Relaxed structures: Pna21 ZnSiN2(010) on P3221 SiO2(10-10)

1 cell of ZnSiN2(010) on 1 of SiO2(10-10), with [001] along [1-210]; the film is strained by +2.9% and −2.9% in the plane and −0.1% along its normal. The learned potential PET-MAD placed the film on the substrate, for up to three pairs of terminations. DFT then relaxed up to 6 Å on each side of the interface, with the rest of the substrate held and the rest of the film rigid, and the same atoms of each slab alone.

The strained slab of Pna21 ZnSiN2(010) alone (24 N, 12 Si and 12 Zn atoms), relaxed in r2SCAN+rVV10:
48
Lattice="4.874 0 0 0 5.3827 0 0 0 30.72" pbc="T T F"
N 2.081 4.936 6.599
Zn 3.97 4.93 6.878
N 4.782 3.11 6.958
Si 1.521 3.469 7.08
N 2.337 2.454 8.174
Zn 1.619 0.584 8.254
Si 4.061 2.384 8.334
N 4.498 0.698 8.516
N 4.489 3.382 9.737
Si 4.037 5.084 9.894
Zn 1.629 3.241 9.963
N 2.315 5.163 10.05
N 4.754 0.397 11.307
Zn 4.066 2.317 11.443
Si 1.603 0.47 11.464
N 2.058 2.165 11.637
N 2.053 4.86 12.845
Si 1.603 3.163 13.01
Zn 4.063 5.006 13.037
N 4.756 3.085 13.178
N 2.319 2.463 14.421
Zn 1.624 0.542 14.563
Si 4.04 2.385 14.588
N 4.489 0.688 14.754
N 4.491 3.379 15.967
Si 4.04 5.076 16.134
Zn 1.625 3.233 16.157
N 2.319 5.154 16.298
N 4.756 0.394 17.543
Si 1.603 0.472 17.708
Zn 4.064 2.316 17.683
N 2.055 2.168 17.875
N 2.053 4.86 19.086
Si 1.601 3.163 19.255
Zn 4.064 5.009 19.271
N 4.751 3.089 19.41
N 2.311 2.473 20.672
Zn 1.627 0.554 20.753
Si 4.034 2.396 20.821
N 4.487 0.692 20.978
N 4.493 3.389 22.201
Si 4.061 5.076 22.378
Zn 1.613 3.277 22.47
N 2.335 5.142 22.538
Si 1.526 0.776 23.627
N 4.785 0.418 23.755
Zn 3.972 2.231 23.838
N 2.089 2.237 24.121

The interface (24 N, 30 O, 27 Si and 12 Zn atoms), relaxed in r2SCAN+rVV10:
93
Lattice="4.874 0 0 0 5.3827 0 0 0 53.76" pbc="T T F"
O 0.984 3.945 7.441
O 2.753 0.761 7.68
Si 1.468 5.165 8.23
Si 3.839 1.584 8.448
O 0.406 1.032 8.537
O 3.558 2.802 9.393
O 1.97 4.863 9.795
Si 2.636 3.586 10.49
O 1.626 2.469 11.065
O 3.572 4.16 11.676
O 4.532 1.18 12.199
Si 1.129 1.802 12.444
Si 3.569 0 12.745
O 2.092 0.604 12.971
O 1.107 2.984 13.539
O 4.112 4.779 14.137
Si 0.173 3.588 14.706
O 4.112 2.398 15.274
O 1.107 4.193 15.872
O 2.092 1.19 16.44
Si 3.569 1.794 16.666
Si 1.132 0 16.966
O 4.529 0.604 17.192
O 3.544 2.984 17.761
O 1.675 4.779 18.358
Si 2.61 3.588 18.927
O 1.675 2.398 19.495
O 3.544 4.193 20.093
O 4.529 1.19 20.661
Si 1.132 1.794 20.887
Si 3.569 0 21.187
O 2.092 0.604 21.413
O 1.107 2.984 21.982
O 4.149 4.803 22.576
Si 0.14 3.558 23.138
O 4.005 2.433 23.677
O 2.09 1.007 24.446
O 1.014 4.03 24.405
Si 3.448 1.688 24.988
Si 1.147 0.001 25.271
O 4.569 0.648 25.535
O 3.011 2.623 26.225
O 1.977 5.015 26.62
Si 2.219 3.524 27.29
O 0.706 3.068 27.684
N 3.08 3.689 28.748
Si 4.788 3.747 28.983
N 0.361 0.001 29.221
Zn 2.282 0.109 29.178
N 0.341 2.734 30.35
Si 4.782 1.037 30.512
Zn 2.35 2.901 30.526
N 3.056 1.011 30.713
N 0.611 0.384 31.968
Si 2.328 0.303 32.13
Zn 4.805 3.832 32.055
N 2.789 3.986 32.249
N 2.793 1.305 33.488
Si 2.337 3 33.639
Zn 4.799 1.161 33.68
N 0.617 3.081 33.804
N 3.055 3.7 35.049
Zn 2.36 0.239 35.192
Si 4.776 3.778 35.216
N 0.351 0.092 35.382
N 0.352 2.784 36.596
Si 4.776 1.087 36.762
Zn 2.361 2.931 36.786
N 3.055 1.009 36.926
N 0.618 0.387 38.172
Si 2.339 0.309 38.337
Zn 4.8 3.848 38.311
N 2.791 3.995 38.504
N 2.789 1.303 39.714
Zn 4.799 1.157 39.906
Si 2.339 3 39.88
N 0.618 3.078 40.048
N 3.055 3.7 41.29
Zn 2.36 0.234 41.416
Si 4.778 3.777 41.461
N 0.353 0.09 41.615
N 0.349 2.789 42.845
Si 4.771 1.087 42.986
Zn 2.359 2.908 42.983
N 3.045 0.988 43.145
N 0.608 0.401 44.413
Si 2.327 0.312 44.582
Zn 4.793 3.9 44.638
N 2.808 4.011 44.754
Si 2.137 2.858 45.827
N 2.807 1.313 45.907
Zn 4.712 1.409 46.008
N 0.61 3.125 46.34

The strained slab of Pna21 ZnSiN2(010) alone (24 N, 12 Si and 12 Zn atoms), relaxed in r2SCAN+rVV10:
48
Lattice="4.874 0 0 0 5.3827 0 0 0 30.72" pbc="T T F"
N 3.021 3.655 6.568
Zn 2.269 0.004 6.889
N 0.356 0.074 7.001
Si 4.555 3.914 7.064
N 0.358 2.766 8.147
Si 4.754 1.081 8.319
Zn 2.341 2.877 8.264
N 3.036 0.996 8.497
N 0.598 0.408 9.761
Si 2.322 0.309 9.919
Zn 4.786 3.872 9.919
N 2.774 3.992 10.064
N 2.78 1.306 11.293
Si 2.331 3.002 11.443
Zn 4.786 1.163 11.489
N 0.608 3.082 11.617
N 3.044 3.701 12.86
Zn 2.349 0.239 13.003
Si 4.765 3.779 13.027
N 0.34 0.093 13.193
N 0.342 2.785 14.407
Si 4.765 1.088 14.573
Zn 2.35 2.931 14.597
N 3.044 1.009 14.737
N 0.608 0.387 15.983
Si 2.328 0.309 16.148
Zn 4.789 3.848 16.122
N 2.78 3.996 16.315
N 2.778 1.304 17.526
Zn 4.788 1.157 17.718
Si 2.328 3 17.691
N 0.607 3.079 17.859
N 3.044 3.701 19.101
Zn 2.349 0.234 19.227
Si 4.767 3.777 19.272
N 0.342 0.091 19.426
N 0.338 2.789 20.656
Si 4.761 1.088 20.798
Zn 2.349 2.908 20.794
N 3.034 0.989 20.956
N 0.597 0.402 22.224
Si 2.317 0.313 22.393
Zn 4.782 3.901 22.449
N 2.798 4.012 22.565
Si 2.126 2.858 23.638
N 2.796 1.314 23.718
Zn 4.701 1.409 23.819
N 0.599 3.125 24.151

The interface (24 N, 30 O, 27 Si and 12 Zn atoms), relaxed in r2SCAN+rVV10:
93
Lattice="4.874 0 0 0 5.3827 0 0 0 53.76" pbc="T T F"
O 4.473 4.505 6.955
Si 4.843 3.753 8.206
O 4.135 2.419 8.748
O 1.075 4.196 9.302
O 2.128 1.178 9.892
Si 3.595 1.794 10.138
Si 1.16 5.38 10.414
O 4.555 0.599 10.644
O 3.562 2.972 11.24
O 1.696 4.76 11.797
Si 2.619 3.579 12.4
O 1.676 2.396 12.965
O 3.544 4.193 13.565
O 4.529 1.19 14.133
Si 1.132 1.794 14.359
Si 3.569 0 14.659
O 2.092 0.604 14.885
O 1.107 2.984 15.454
O 4.112 4.779 16.052
Si 0.173 3.588 16.62
O 4.112 2.398 17.188
O 1.107 4.193 17.786
O 2.092 1.19 18.355
Si 3.569 1.794 18.58
Si 1.132 0 18.88
O 4.529 0.604 19.106
O 3.544 2.984 19.675
O 1.675 4.779 20.273
Si 2.61 3.588 20.841
O 1.675 2.398 21.409
O 3.544 4.193 22.007
O 4.529 1.19 22.576
Si 1.132 1.794 22.802
Si 3.568 0 23.1
O 2.091 0.604 23.331
O 1.116 2.986 23.895
O 4.111 4.77 24.486
Si 0.2 3.616 25.063
O 4.19 2.425 25.711
O 1.163 4.274 26.175
O 2.854 0.666 27.076
Si 3.958 1.839 27.203
Si 1.514 5.199 27.433
O 0.46 1.073 27.67
O 3.727 3.131 28.161
N 1.517 4.319 28.939
Si 3.151 4.068 29.421
N 3.635 0.288 29.818
Zn 0.644 0.51 29.757
N 3.566 3.095 30.817
Si 3.151 1.389 31.023
Zn 0.701 3.333 30.966
N 1.426 1.462 31.236
N 3.851 0.795 32.499
Zn 3.178 4.229 32.524
Si 0.694 0.729 32.637
N 1.159 4.404 32.718
N 1.161 1.728 33.994
Si 0.706 3.422 34.126
Zn 3.164 1.589 34.184
N 3.86 3.507 34.294
N 1.422 4.125 35.54
Zn 0.727 0.663 35.683
Si 3.143 4.202 35.707
N 3.592 0.517 35.873
N 3.594 3.208 37.087
Si 3.143 1.512 37.253
Zn 0.728 3.355 37.277
N 1.422 1.433 37.417
N 3.86 0.811 38.663
Si 0.707 0.733 38.828
Zn 3.168 4.272 38.802
N 1.158 4.42 38.995
N 1.156 1.728 40.205
Zn 3.166 1.581 40.397
Si 0.706 3.424 40.371
N 3.86 3.503 40.539
N 1.422 4.125 41.781
Zn 0.727 0.658 41.907
Si 3.145 4.201 41.952
N 3.595 0.515 42.106
N 3.59 3.213 43.336
Si 3.139 1.512 43.477
Zn 0.727 3.332 43.474
N 1.413 1.413 43.636
N 3.849 0.826 44.904
Si 0.695 0.737 45.073
Zn 3.16 4.324 45.129
N 1.176 4.436 45.245
Si 0.504 3.282 46.318
N 1.174 1.738 46.398
Zn 3.079 1.833 46.498
N 3.851 3.549 46.831
